Relaxed point defects in Hf6CN2 (P-31m)

Each is one defect in a periodic cell, named by the atoms that it adds and removes. Nearby atoms may have rearranged, and its site needn't be the most stable one. Unless it was free, the lattice is the bulk crystal's, which may come from another functional.

One interstitial H atom (C4HHf24N8), relaxed in r2SCAN with the lattice free:
37
Lattice="-2.7938 4.8659 5.2089 -2.7947 -4.8673 5.2097 8.4235 -14.5996 5.2331" pbc="T T T"
Hf 0.943 -4.865 3.906
Hf -1.857 -3.243 3.887
Hf -1.869 -0.003 3.904
Hf -1.859 3.238 3.903
C 5.621 -9.736 5.199
N 2.815 -8.112 5.188
N 0.022 -6.507 5.175
C 2.813 -4.873 5.187
N -0.004 -3.245 5.186
Hf -0.904 -4.889 6.436
Hf -0.911 -1.605 6.439
Hf 7.462 -12.974 6.459
Hf 4.677 -11.366 6.471
Hf 1.885 -9.735 6.46
Hf -0.923 -8.109 6.453
Hf 4.685 -8.106 6.474
Hf 1.877 -6.496 6.465
Hf 1.871 -3.24 6.461
H -1.861 -3.259 7.166
Hf 3.771 -12.976 9.137
Hf 0.966 -11.362 9.128
Hf 3.753 -9.74 9.134
Hf 0.959 -8.108 9.124
Hf -1.84 -6.502 9.116
Hf 0.958 -4.872 9.129
Hf -1.837 -3.236 9.128
N 5.637 -16.235 10.416
N 5.638 -12.98 10.408
N 2.826 -11.359 10.406
N 2.813 -8.114 10.402
N 0.02 -6.487 10.395
C -2.771 -4.851 10.382
Hf 4.704 -14.603 11.688
Hf 4.693 -11.363 11.687
Hf 1.892 -9.734 11.681
Hf 0.97 -11.362 14.342
C 2.839 -14.595 15.623

Cu in place of one Hf atom (C6CuHf35N12), relaxed in r2SCAN:
54
Lattice="-8.4162 -4.8591 0 8.4162 -4.8591 0 16.8324 0 10.4224" pbc="T T T"
N -2.791 -8.097 0.003
N 0.032 -6.506 0.015
C -2.844 -4.857 0.008
C 2.815 -4.857 0
C 8.421 -4.857 0.044
N 0.031 -3.208 0.015
N -2.791 -1.617 0.003
Hf 4.653 -8.061 1.24
Hf 4.653 -1.652 1.24
Hf 1.909 -6.494 1.253
Hf 7.458 -6.488 1.284
Hf -0.927 -4.857 1.265
Hf 4.685 -4.857 1.281
Hf 1.909 -3.22 1.253
Hf 7.458 -3.226 1.285
Cu 9.877 -4.856 1.637
Hf 6.551 -8.079 3.913
Hf 3.758 -6.472 3.936
Hf 0.947 -4.856 3.909
Hf 12.148 -4.856 3.946
Hf 3.758 -3.24 3.936
Hf 6.551 -1.633 3.913
Hf 9.359 -6.484 3.956
Hf 6.54 -4.856 3.951
Hf 9.359 -3.228 3.957
N 8.428 -8.091 5.188
N 5.623 -6.479 5.212
N 11.226 -6.478 5.202
C 2.811 -4.856 5.205
C 8.423 -4.856 5.212
C 14.025 -4.856 5.176
N 5.623 -3.233 5.212
N 11.226 -3.234 5.202
N 8.428 -1.621 5.188
Hf 15.911 -4.856 6.448
Hf 10.29 -8.099 6.487
Hf 7.486 -6.49 6.504
Hf 13.102 -6.477 6.477
Hf 4.7 -4.856 6.484
Hf 10.302 -4.856 6.511
Hf 7.486 -3.222 6.504
Hf 13.102 -3.235 6.477
Hf 10.29 -1.613 6.488
Hf 12.198 -8.122 9.103
Hf 14.993 -6.474 9.131
Hf 17.754 -4.857 9.131
Hf 14.993 -3.24 9.131
Hf 12.199 -1.592 9.104
Hf 9.403 -6.446 9.212
Hf 6.568 -4.857 9.152
Hf 12.113 -4.857 9.189
Hf 9.403 -3.269 9.212
N 11.304 -6.574 10.328
N 11.304 -3.14 10.328

Cu in place of one C atom (C5CuHf36N12), relaxed in r2SCAN:
54
Lattice="-8.4162 -4.8591 0 8.4162 -4.8591 0 16.8324 0 10.4224" pbc="T T T"
N -2.825 -8.082 0.001
N 2.835 -8.082 0.002
N -5.581 -6.49 0.002
N 0.006 -6.448 0.001
C -2.8 -4.857 0.016
Cu 8.421 -4.857 0.01
N 0.006 -3.265 0.001
N -2.824 -1.631 0.001
Hf 1.873 -6.481 1.249
Hf 1.873 -3.233 1.25
Hf 4.682 -8.097 1.289
Hf -0.931 -4.857 1.289
Hf 4.686 -4.857 1.25
Hf 4.682 -1.616 1.289
Hf 7.398 -6.632 1.378
Hf 10.47 -4.857 1.379
Hf 7.398 -3.081 1.378
Hf 3.755 -6.495 3.912
Hf 9.356 -6.479 3.926
Hf 0.918 -4.856 3.911
Hf 6.547 -4.857 3.925
Hf 3.755 -3.218 3.912
Hf 9.356 -3.234 3.925
Hf 6.551 -8.094 3.961
Hf 12.159 -4.856 3.962
Hf 6.551 -1.619 3.961
N 8.42 -8.094 5.212
N 5.616 -6.475 5.213
N 11.224 -6.475 5.212
C 2.809 -4.856 5.162
C 8.42 -4.857 5.213
N 5.616 -3.238 5.212
N 11.224 -3.237 5.212
N 8.421 -1.619 5.212
C 14.031 -4.856 5.263
Hf 10.289 -8.094 6.464
Hf 7.483 -6.478 6.501
Hf 13.085 -6.494 6.512
Hf 4.681 -4.856 6.464
Hf 10.293 -4.857 6.501
Hf 15.923 -4.856 6.511
Hf 7.483 -3.234 6.501
Hf 13.085 -3.218 6.512
Hf 10.289 -1.618 6.463
Hf 9.445 -6.627 9.05
Hf 6.377 -4.856 9.049
Hf 9.444 -3.087 9.048
Hf 12.161 -8.097 9.136
Hf 17.774 -4.857 9.135
Hf 12.161 -1.616 9.136
Hf 14.97 -6.481 9.176
Hf 12.158 -4.857 9.177
Hf 14.97 -3.233 9.176
C 19.643 -4.857 10.41

Cu in place of one N atom (C6CuHf36N11), relaxed in r2SCAN:
54
Lattice="-8.4162 -4.8591 0 8.4162 -4.8591 0 16.8324 0 10.4224" pbc="T T T"
Cu 0 -6.479 0
N 5.611 -6.479 0.01
C -2.824 -4.849 0
C 2.824 -4.849 0
N -5.585 -3.255 0
N 5.585 -3.255 0
N 0 -3.209 0
C 0 -0.021 0
Hf 10.294 -4.857 1.244
Hf 1.865 -3.234 1.244
Hf 4.674 -1.627 1.244
Hf 4.679 -8.092 1.282
Hf 7.474 -6.479 1.282
Hf 4.68 -4.865 1.282
Hf 2.034 -6.487 1.388
Hf -1.01 -4.713 1.388
Hf 7.392 -3.377 1.388
Hf 9.34 -6.483 3.912
Hf 0.93 -4.859 3.929
Hf 12.159 -4.847 3.912
Hf 3.75 -3.247 3.912
Hf 9.354 -3.235 3.929
Hf 6.548 -1.624 3.929
Hf 6.545 -8.078 3.962
Hf 3.759 -6.488 3.962
Hf 6.529 -4.87 3.962
N 8.416 -8.098 5.211
N 11.222 -6.479 5.158
C 2.806 -4.859 5.211
C 8.416 -4.86 5.211
C 14.026 -4.859 5.211
N 5.611 -3.239 5.211
N 11.222 -3.239 5.211
N 8.416 -1.62 5.211
N 5.611 -6.479 5.264
Hf 10.287 -8.078 6.46
Hf 7.492 -6.483 6.51
Hf 13.074 -6.488 6.46
Hf 10.304 -4.87 6.46
Hf 15.902 -4.859 6.493
Hf 4.674 -4.847 6.51
Hf 7.478 -3.235 6.493
Hf 13.083 -3.247 6.51
Hf 10.284 -1.624 6.493
Hf 14.799 -6.487 9.035
Hf 17.842 -4.713 9.035
Hf 9.44 -3.377 9.035
Hf 12.153 -8.092 9.141
Hf 9.359 -6.479 9.141
Hf 12.153 -4.865 9.141
Hf 6.538 -4.857 9.178
Hf 14.968 -3.234 9.178
Hf 12.159 -1.627 9.178
N 11.222 -6.479 10.413

Ge in place of one Hf atom (C6GeHf35N12), relaxed in r2SCAN:
54
Lattice="-8.4162 -4.8591 0 8.4162 -4.8591 0 16.8324 0 10.4224" pbc="T T T"
N 0.033 -6.5 0.009
C -2.85 -4.857 0.012
N 0.033 -3.214 0.009
C 8.421 -4.857 0.063
Hf 4.664 -8.043 1.223
Hf 1.916 -6.518 1.247
Hf 1.916 -3.195 1.247
Hf 4.664 -1.671 1.222
Hf 7.436 -6.536 1.257
Hf -0.939 -4.857 1.271
Hf 4.671 -4.857 1.256
Hf 7.437 -3.177 1.257
Ge 9.519 -4.857 1.896
Hf 6.56 -8.09 3.921
Hf 3.779 -6.477 3.922
Hf 0.952 -4.856 3.92
Hf 6.596 -4.856 3.913
Hf 3.779 -3.236 3.922
Hf 6.56 -1.622 3.921
Hf 9.373 -6.538 3.986
Hf 12.175 -4.856 3.954
Hf 9.373 -3.175 3.986
N 8.43 -8.104 5.204
N 5.644 -6.474 5.194
N 11.244 -6.477 5.201
C 2.833 -4.856 5.186
C 8.453 -4.856 5.218
C 14.034 -4.856 5.186
N 5.644 -3.238 5.194
N 11.245 -3.236 5.201
N 8.43 -1.609 5.204
Hf 10.311 -8.105 6.493
Hf 7.502 -6.484 6.503
Hf 13.114 -6.481 6.475
Hf 4.725 -4.856 6.462
Hf 10.316 -4.856 6.521
Hf 15.923 -4.856 6.463
Hf 7.502 -3.229 6.503
Hf 13.114 -3.232 6.475
Hf 10.311 -1.608 6.493
Hf 12.189 -8.13 9.087
Hf 14.988 -6.466 9.12
Hf 17.755 -4.857 9.139
Hf 14.988 -3.248 9.12
Hf 12.189 -1.583 9.087
Hf 9.403 -6.462 9.172
Hf 6.571 -4.857 9.15
Hf 12.097 -4.857 9.196
Hf 9.403 -3.251 9.172
N 11.301 -6.579 10.322
N 11.301 -3.134 10.321
N 14.028 -8.098 10.406
C 19.644 -4.857 10.417
N 14.028 -1.616 10.406

Ge in place of one C atom (C5GeHf36N12), relaxed in r2SCAN:
54
Lattice="-8.4162 -4.8591 0 8.4162 -4.8591 0 16.8324 0 10.4224" pbc="T T T"
N 0 -6.45 0
C 2.805 -4.859 0.004
N 0 -3.269 0
N -5.585 -3.225 0
N 5.585 -3.225 0
N -2.831 -1.634 0
N 2.831 -1.634 0
Ge 0 0 0
Hf 4.679 -8.104 1.293
Hf 1.874 -6.472 1.255
Hf -0.941 -4.859 1.293
Hf 4.668 -4.859 1.255
Hf 1.874 -3.246 1.255
Hf 4.679 -1.614 1.293
Hf 7.374 -6.665 1.379
Hf 10.501 -4.859 1.379
Hf 7.374 -3.054 1.379
Hf 3.753 -6.5 3.905
Hf 9.352 -6.48 3.935
Hf 0.911 -4.859 3.905
Hf 6.545 -4.859 3.935
Hf 3.753 -3.218 3.905
Hf 9.352 -3.238 3.935
Hf 6.543 -8.104 3.968
Hf 12.163 -4.859 3.968
Hf 6.543 -1.615 3.968
C 2.805 -4.859 5.15
N 8.416 -8.092 5.211
N 5.616 -6.476 5.211
N 11.216 -6.476 5.211
C 8.416 -4.859 5.211
N 5.616 -3.243 5.211
N 11.216 -3.243 5.211
N 8.416 -1.626 5.211
C 14.027 -4.859 5.273
Hf 10.289 -8.104 6.454
Hf 7.48 -6.48 6.488
Hf 13.08 -6.5 6.517
Hf 4.67 -4.859 6.454
Hf 10.288 -4.859 6.488
Hf 15.922 -4.859 6.517
Hf 7.48 -3.238 6.488
Hf 13.08 -3.218 6.517
Hf 10.289 -1.615 6.454
Hf 9.459 -6.665 9.043
Hf 6.331 -4.859 9.043
Hf 9.459 -3.054 9.043
Hf 12.154 -8.104 9.129
Hf 17.774 -4.859 9.129
Hf 12.154 -1.614 9.129
Hf 14.958 -6.472 9.167
Hf 12.164 -4.859 9.167
Hf 14.958 -3.246 9.167
C 14.027 -4.859 10.418

Ge in place of one N atom (C6GeHf36N11), relaxed in r2SCAN:
54
Lattice="-8.4162 -4.8591 0 8.4162 -4.8591 0 16.8324 0 10.4224" pbc="T T T"
Ge 0.006 -6.475 0.001
C -2.823 -4.841 0
C 2.837 -4.841 0.001
N -5.576 -3.252 0
N 5.589 -3.252 0.001
N 0.006 -3.203 0.002
N 2.813 -1.616 0.008
C 0.007 -0.024 0.003
Hf 4.689 -8.082 1.288
Hf 7.472 -6.476 1.291
Hf 4.69 -4.868 1.29
Hf 10.308 -4.862 1.252
Hf 1.876 -3.221 1.252
Hf 4.671 -1.624 1.251
Hf 2.078 -6.482 1.388
Hf -1.024 -4.678 1.388
Hf 7.38 -3.406 1.39
Hf 9.341 -6.48 3.91
Hf 0.931 -4.859 3.943
Hf 12.163 -4.846 3.906
Hf 3.752 -3.248 3.908
Hf 9.355 -3.233 3.942
Hf 6.553 -1.623 3.941
Hf 6.548 -8.073 3.971
Hf 3.765 -6.488 3.971
Hf 6.529 -4.87 3.974
N 11.224 -6.477 5.147
N 8.419 -8.099 5.214
C 2.805 -4.859 5.213
C 8.419 -4.855 5.214
C 14.032 -4.859 5.212
N 5.615 -3.237 5.213
N 11.223 -3.237 5.213
N 8.419 -1.618 5.213
N 5.613 -6.477 5.279
Hf 10.291 -8.072 6.455
Hf 7.496 -6.481 6.519
Hf 13.073 -6.488 6.452
Hf 10.31 -4.871 6.455
Hf 15.904 -4.859 6.484
Hf 4.674 -4.845 6.517
Hf 7.481 -3.232 6.485
Hf 13.086 -3.248 6.515
Hf 10.285 -1.623 6.483
Hf 14.768 -6.483 9.036
Hf 17.868 -4.677 9.038
Hf 9.464 -3.407 9.038
Hf 12.156 -8.081 9.136
Hf 9.373 -6.476 9.137
Hf 12.155 -4.868 9.134
Hf 6.54 -4.861 9.175
Hf 14.971 -3.22 9.174
Hf 12.176 -1.624 9.173
N 14.034 -1.616 10.417

Mo in place of one Hf atom (C6Hf35MoN12), relaxed in r2SCAN:
54
Lattice="-8.4162 -4.8591 0 8.4162 -4.8591 0 16.8324 0 10.4224" pbc="T T T"
N 2.799 -8.093 -0.001
N 0.003 -6.481 0.008
N 5.608 -6.483 0.013
C -2.82 -4.856 0.008
C 2.798 -4.857 0.015
C 8.438 -4.856 0.03
N 0.003 -3.232 0.008
N 5.608 -3.23 0.014
N 2.799 -1.619 0
Mo 10.225 -4.857 1.239
Hf 4.646 -8.093 1.281
Hf 1.869 -6.515 1.287
Hf 7.481 -6.476 1.289
Hf -0.937 -4.857 1.283
Hf 4.68 -4.857 1.306
Hf 1.869 -3.198 1.287
Hf 7.481 -3.238 1.289
Hf 4.646 -1.62 1.281
Hf 6.562 -8.082 3.928
Hf 9.382 -6.454 3.874
Hf 0.95 -4.857 3.935
Hf 12.152 -4.856 3.905
Hf 9.382 -3.259 3.874
Hf 6.562 -1.631 3.928
Hf 3.764 -6.467 3.96
Hf 6.525 -4.857 3.957
Hf 3.764 -3.247 3.96
N 8.434 -8.091 5.195
N 5.626 -6.483 5.225
N 11.231 -6.469 5.189
C 2.809 -4.857 5.226
C 8.438 -4.857 5.186
C 14.034 -4.857 5.197
N 5.626 -3.23 5.225
N 11.231 -3.244 5.188
N 8.434 -1.622 5.195
Hf 10.287 -8.082 6.485
Hf 7.5 -6.485 6.48
Hf 13.104 -6.475 6.483
Hf 4.697 -4.857 6.521
Hf 10.304 -4.857 6.484
Hf 15.918 -4.857 6.472
Hf 7.5 -3.228 6.48
Hf 13.104 -3.238 6.483
Hf 10.287 -1.631 6.486
Hf 14.968 -6.482 9.148
Hf 14.968 -3.23 9.148
Hf 12.164 -8.101 9.163
Hf 9.368 -6.468 9.157
Hf 6.551 -4.856 9.17
Hf 12.115 -4.856 9.175
Hf 17.761 -4.857 9.155
Hf 9.368 -3.244 9.157
Hf 12.164 -1.612 9.162

Mo in place of one C atom (C5Hf36MoN12), relaxed in r2SCAN:
54
Lattice="-8.4162 -4.8591 0 8.4162 -4.8591 0 16.8324 0 10.4224" pbc="T T T"
N 0 -6.399 0
C -2.805 -4.859 0.017
N 0 -3.319 0
N -5.542 -3.2 0
N 5.542 -3.2 0
N -2.874 -1.66 0
N 2.874 -1.66 0
Mo 0 0 0
Hf 4.669 -8.087 1.283
Hf 1.878 -6.465 1.261
Hf -0.922 -4.859 1.283
Hf 4.66 -4.859 1.261
Hf 1.878 -3.253 1.261
Hf 4.669 -1.631 1.283
Hf 7.366 -6.679 1.356
Hf 10.518 -4.859 1.356
Hf 7.366 -3.039 1.356
Hf 3.751 -6.497 3.912
Hf 9.351 -6.478 3.925
Hf 0.914 -4.859 3.912
Hf 6.546 -4.859 3.925
Hf 3.751 -3.221 3.912
Hf 9.351 -3.24 3.925
Hf 6.548 -8.095 3.965
Hf 12.153 -4.859 3.965
Hf 6.548 -1.623 3.965
N 8.416 -8.091 5.211
N 5.617 -6.475 5.211
N 11.215 -6.475 5.211
C 2.805 -4.859 5.165
C 8.416 -4.859 5.211
N 5.617 -3.243 5.211
N 11.215 -3.243 5.211
N 8.416 -1.627 5.211
C 14.027 -4.859 5.257
Hf 10.285 -8.095 6.458
Hf 7.481 -6.478 6.497
Hf 13.081 -6.497 6.51
Hf 4.679 -4.859 6.458
Hf 10.286 -4.859 6.497
Hf 15.918 -4.859 6.51
Hf 7.481 -3.24 6.497
Hf 13.081 -3.221 6.51
Hf 10.285 -1.623 6.458
Hf 12.163 -8.087 9.139
Hf 9.467 -6.679 9.067
Hf 6.315 -4.859 9.067
Hf 17.755 -4.859 9.139
Hf 9.467 -3.039 9.067
Hf 12.163 -1.631 9.139
Hf 14.954 -6.465 9.161
Hf 12.173 -4.859 9.161
Hf 14.954 -3.253 9.161
C 19.638 -4.859 10.405

Mo in place of one N atom (C6Hf36MoN11), relaxed in r2SCAN:
54
Lattice="-8.4162 -4.8591 0 8.4162 -4.8591 0 16.8324 0 10.4224" pbc="T T T"
Mo 0.008 -6.473 0.001
N 5.614 -6.478 0.009
C -2.853 -4.829 0.003
C 2.859 -4.829 0.002
N -5.542 -3.276 0.003
N 5.549 -3.276 0.002
N 0.002 -3.161 0.001
C 0.002 -0.057 0.001
Hf 4.678 -8.1 1.28
Hf 7.488 -6.477 1.277
Hf 4.676 -4.855 1.279
Hf 10.3 -4.869 1.259
Hf 1.876 -3.222 1.258
Hf 4.661 -1.624 1.26
Hf 2.087 -6.494 1.381
Hf -1.025 -4.667 1.379
Hf 7.366 -3.411 1.375
Hf 9.348 -6.481 3.914
Hf 0.939 -4.859 3.937
Hf 12.163 -4.844 3.917
Hf 3.756 -3.242 3.915
Hf 9.358 -3.232 3.937
Hf 6.555 -1.617 3.938
Hf 6.553 -8.08 3.965
Hf 3.759 -6.484 3.965
Hf 6.539 -4.863 3.963
N 8.422 -8.1 5.212
N 11.228 -6.475 5.165
C 2.809 -4.857 5.213
C 8.422 -4.853 5.212
C 14.036 -4.857 5.213
N 5.621 -3.233 5.213
N 11.223 -3.233 5.213
N 8.422 -1.616 5.213
N 5.617 -6.475 5.262
Hf 10.291 -8.08 6.46
Hf 7.498 -6.481 6.509
Hf 13.085 -6.483 6.462
Hf 10.306 -4.862 6.461
Hf 15.907 -4.858 6.488
Hf 4.682 -4.844 6.51
Hf 7.488 -3.233 6.488
Hf 13.088 -3.241 6.512
Hf 10.289 -1.616 6.489
Hf 17.863 -4.663 9.044
Hf 9.473 -3.414 9.048
Hf 12.16 -8.101 9.147
Hf 9.351 -6.476 9.146
Hf 14.755 -6.494 9.05
Hf 12.162 -4.855 9.149
Hf 6.535 -4.87 9.166
Hf 14.961 -3.222 9.167
Hf 12.175 -1.624 9.167
N 11.224 -6.477 10.417

Y in place of one Hf atom (C6Hf35N12Y), relaxed in r2SCAN:
54
Lattice="-8.4162 -4.8591 0 8.4162 -4.8591 0 16.8324 0 10.4224" pbc="T T T"
C -2.812 -4.857 0.002
Hf 4.69 -8.066 1.264
Hf 1.875 -6.456 1.259
Hf 7.451 -6.492 1.265
Hf -0.93 -4.857 1.272
Hf 4.676 -4.857 1.26
Hf 1.875 -3.257 1.259
Hf 7.451 -3.221 1.265
Hf 4.69 -1.648 1.264
Y 10.305 -4.857 1.383
Hf 6.557 -8.089 3.935
Hf 3.748 -6.499 3.913
Hf 0.936 -4.856 3.928
Hf 6.573 -4.856 3.918
Hf 3.748 -3.213 3.913
Hf 6.557 -1.623 3.935
Hf 9.35 -6.51 4.005
Hf 12.19 -4.856 4.005
Hf 9.35 -3.203 4.005
N 8.424 -8.1 5.225
N 5.618 -6.471 5.201
N 11.235 -6.482 5.243
C 2.823 -4.856 5.194
C 8.421 -4.857 5.241
C 14.044 -4.856 5.227
N 5.618 -3.242 5.201
N 11.235 -3.231 5.243
N 8.424 -1.613 5.225
Hf 10.3 -8.103 6.49
Hf 7.476 -6.484 6.497
Hf 13.104 -6.49 6.498
Hf 4.694 -4.857 6.455
Hf 10.305 -4.856 6.518
Hf 15.918 -4.856 6.493
Hf 7.475 -3.229 6.497
Hf 13.104 -3.223 6.498
Hf 10.3 -1.61 6.49
Hf 12.164 -8.096 9.119
Hf 14.967 -6.472 9.138
Hf 6.521 -4.857 9.122
Hf 17.747 -4.856 9.135
Hf 14.967 -3.241 9.138
Hf 12.164 -1.617 9.119
Hf 9.355 -6.477 9.165
Hf 12.143 -4.857 9.166
Hf 9.355 -3.236 9.165
N 14.024 -8.1 10.408
N 19.666 -8.044 10.387
N 16.831 -6.478 10.421
C 19.64 -4.857 10.403
C 25.189 -4.857 10.388
N 16.832 -3.236 10.42
N 19.666 -1.669 10.387
N 14.023 -1.613 10.408

Y in place of one C atom (C5Hf36N12Y), relaxed in r2SCAN:
54
Lattice="-8.4162 -4.8591 0 8.4162 -4.8591 0 16.8324 0 10.4224" pbc="T T T"
N 2.752 -8.133 0.006
N 0.001 -6.544 0.006
C -2.823 -4.895 0.007
Y 0.271 -9.256 0.251
Hf 1.855 -6.51 1.222
Hf 4.65 -4.903 1.226
Hf 1.849 -3.287 1.225
Hf 4.672 -8.124 1.282
Hf 7.368 -6.68 1.324
Hf -0.951 -4.877 1.282
Hf 4.666 -1.642 1.286
Hf 10.699 -4.983 1.571
Hf 7.173 -2.948 1.57
Hf 6.564 -8.073 3.947
Hf 3.761 -6.485 3.891
Hf 9.359 -6.467 3.926
Hf 0.924 -4.847 3.891
Hf 6.557 -4.85 3.926
Hf 3.768 -3.196 3.893
Hf 9.359 -3.231 3.893
Hf 12.187 -4.845 4.013
Hf 6.548 -1.589 4.012
C 2.83 -4.822 5.122
N 8.429 -8.08 5.21
N 5.625 -6.461 5.21
N 11.223 -6.465 5.223
C 8.427 -4.845 5.198
N 5.626 -3.234 5.223
N 11.221 -3.232 5.2
N 8.427 -1.619 5.2
C 14.049 -4.826 5.29
Hf 10.311 -1.582 6.393
Hf 10.298 -8.083 6.465
Hf 7.487 -6.474 6.496
Hf 13.095 -6.479 6.525
Hf 10.295 -4.851 6.501
Hf 15.945 -4.857 6.515
Hf 4.688 -4.844 6.465
Hf 7.488 -3.231 6.501
Hf 13.075 -3.2 6.515
Hf 9.53 -2.935 8.78
Hf 12.146 -8.123 9.125
Hf 9.401 -6.675 9.068
Hf 6.356 -4.917 9.068
Hf 17.763 -4.873 9.103
Hf 12.152 -1.633 9.103
Hf 14.966 -6.539 9.193
Hf 12.107 -4.889 9.193
Hf 14.934 -3.293 9.166
C 19.622 -4.893 10.389
N 16.814 -3.305 10.407
N 22.372 -3.26 10.402
N 13.984 -1.671 10.407
N 19.661 -1.695 10.402

Y in place of one N atom (C6Hf36N11Y), relaxed in r2SCAN:
54
Lattice="-8.4162 -4.8591 0 8.4162 -4.8591 0 16.8324 0 10.4224" pbc="T T T"
C -2.787 -4.904 0.01
N -5.581 -3.309 0.014
N -0.01 -3.315 0.007
N 5.58 -3.309 0.026
N -2.815 -1.66 0.029
N 2.804 -1.652 0
C -0.014 -0.059 0.025
Hf 1.838 -3.289 1.215
Hf 4.685 -8.118 1.308
Hf 7.461 -6.52 1.301
Hf 4.645 -4.905 1.287
Hf 10.288 -4.915 1.26
Hf 4.667 -1.687 1.257
Hf 7.415 -3.368 1.351
Hf 2.1 -6.615 1.499
Hf -1.162 -4.673 1.611
Hf 9.335 -6.462 3.898
Hf 0.932 -4.859 3.899
Hf 12.182 -4.825 3.919
Hf 3.761 -3.231 3.892
Hf 9.359 -3.225 3.95
Hf 6.545 -8.045 4.017
Hf 3.769 -6.479 3.98
Hf 6.538 -4.85 3.962
Hf 6.549 -1.617 3.958
N 11.244 -6.427 5.121
N 8.417 -8.088 5.195
C 2.809 -4.853 5.188
C 8.421 -4.845 5.226
C 14.037 -4.844 5.234
N 5.618 -3.231 5.224
N 11.225 -3.223 5.224
N 8.421 -1.604 5.231
N 5.619 -6.444 5.302
Hf 10.315 -8.012 6.328
Hf 7.508 -6.476 6.534
Hf 13.085 -6.468 6.467
Hf 4.655 -4.83 6.525
Hf 10.313 -4.841 6.482
Hf 15.907 -4.848 6.51
Hf 7.483 -3.229 6.506
Hf 13.092 -3.225 6.538
Hf 10.286 -1.612 6.493
Hf 18.062 -4.425 8.658
Hf 14.694 -6.585 9.003
Hf 12.165 -8.099 9.144
Hf 9.371 -6.471 9.147
Hf 9.449 -3.47 9.067
Hf 12.169 -4.899 9.163
Hf 14.978 -3.286 9.211
Hf 12.141 -1.68 9.203
Hf 14.941 -0.056 9.209
Y 16.987 -5.922 10.211
C 19.565 -4.934 10.419

Nb in place of one Hf atom (C6Hf35N12Nb), relaxed in r2SCAN:
54
Lattice="-8.4162 -4.8591 0 8.4162 -4.8591 0 16.8324 0 10.4224" pbc="T T T"
N -2.803 -8.092 0.007
N 2.804 -8.098 0.003
N -5.612 -6.473 0.003
N 0.004 -6.477 0.005
N 5.613 -6.479 0.006
C -2.807 -4.856 0.004
C 2.805 -4.856 0.008
C 8.436 -4.856 0.02
N 0.004 -3.235 0.005
Hf 4.661 -8.093 1.279
Hf 1.871 -6.498 1.284
Hf 7.485 -6.477 1.284
Hf -0.928 -4.856 1.282
Hf 4.685 -4.856 1.291
Nb 10.27 -4.856 1.256
Hf 1.871 -3.213 1.283
Hf 7.485 -3.235 1.284
Hf 4.661 -1.619 1.28
Hf 6.556 -8.089 3.934
Hf 3.755 -6.475 3.946
Hf 9.37 -6.466 3.904
Hf 0.938 -4.857 3.938
Hf 6.534 -4.857 3.946
Hf 12.146 -4.857 3.915
Hf 3.755 -3.239 3.946
Hf 9.37 -3.247 3.904
Hf 6.557 -1.626 3.935
N 8.426 -8.093 5.206
N 5.619 -6.48 5.218
N 11.227 -6.472 5.199
C 2.809 -4.857 5.219
C 8.428 -4.857 5.2
C 14.03 -4.857 5.207
N 5.619 -3.234 5.218
N 11.226 -3.242 5.199
N 8.426 -1.62 5.206
Hf 10.287 -8.086 6.487
Hf 7.489 -6.484 6.484
Hf 13.097 -6.479 6.485
Hf 4.691 -4.857 6.505
Hf 10.3 -4.857 6.488
Hf 15.911 -4.857 6.483
Hf 7.49 -3.23 6.485
Hf 13.097 -3.235 6.484
Hf 10.286 -1.628 6.487
Hf 14.97 -6.483 9.15
Hf 14.97 -3.229 9.15
Hf 12.165 -8.094 9.156
Hf 9.365 -6.475 9.15
Hf 6.548 -4.856 9.159
Hf 12.136 -4.856 9.159
Hf 17.765 -4.856 9.152
Hf 9.365 -3.236 9.15
Hf 12.164 -1.618 9.156

Nb in place of one C atom (C5Hf36N12Nb), relaxed in r2SCAN:
54
Lattice="-8.4162 -4.8591 0 8.4162 -4.8591 0 16.8324 0 10.4224" pbc="T T T"
N 0 -6.396 0
C -2.805 -4.859 0.014
N 0 -3.322 0
N -5.539 -3.198 0
N 5.539 -3.198 0
N -2.877 -1.661 0
N 2.877 -1.661 0
Nb 0 0 0
Hf 4.672 -8.092 1.28
Hf 1.874 -6.473 1.266
Hf -0.927 -4.859 1.28
Hf 4.669 -4.859 1.266
Hf 1.874 -3.245 1.266
Hf 4.672 -1.626 1.28
Hf 7.351 -6.704 1.37
Hf 10.546 -4.859 1.37
Hf 7.351 -3.014 1.37
Hf 3.751 -6.496 3.914
Hf 9.351 -6.477 3.917
Hf 0.915 -4.859 3.914
Hf 6.547 -4.859 3.917
Hf 3.751 -3.222 3.914
Hf 9.351 -3.241 3.917
Hf 6.549 -8.094 3.96
Hf 12.151 -4.859 3.96
Hf 6.549 -1.624 3.96
N 8.416 -8.089 5.211
N 5.619 -6.474 5.211
N 11.213 -6.474 5.211
C 2.805 -4.859 5.16
C 8.416 -4.859 5.211
N 5.619 -3.244 5.211
N 11.213 -3.244 5.211
N 8.416 -1.63 5.211
C 14.027 -4.859 5.262
Hf 10.284 -8.094 6.462
Hf 7.482 -6.477 6.505
Hf 13.082 -6.496 6.509
Hf 4.681 -4.859 6.462
Hf 10.285 -4.859 6.505
Hf 15.917 -4.859 6.509
Hf 7.482 -3.241 6.505
Hf 13.082 -3.222 6.509
Hf 10.284 -1.624 6.462
Hf 12.161 -8.092 9.142
Hf 9.481 -6.704 9.052
Hf 6.286 -4.859 9.052
Hf 17.76 -4.859 9.142
Hf 9.481 -3.014 9.052
Hf 12.161 -1.626 9.142
Hf 14.959 -6.473 9.157
Hf 12.164 -4.859 9.157
Hf 14.959 -3.245 9.157
C 19.638 -4.859 10.409
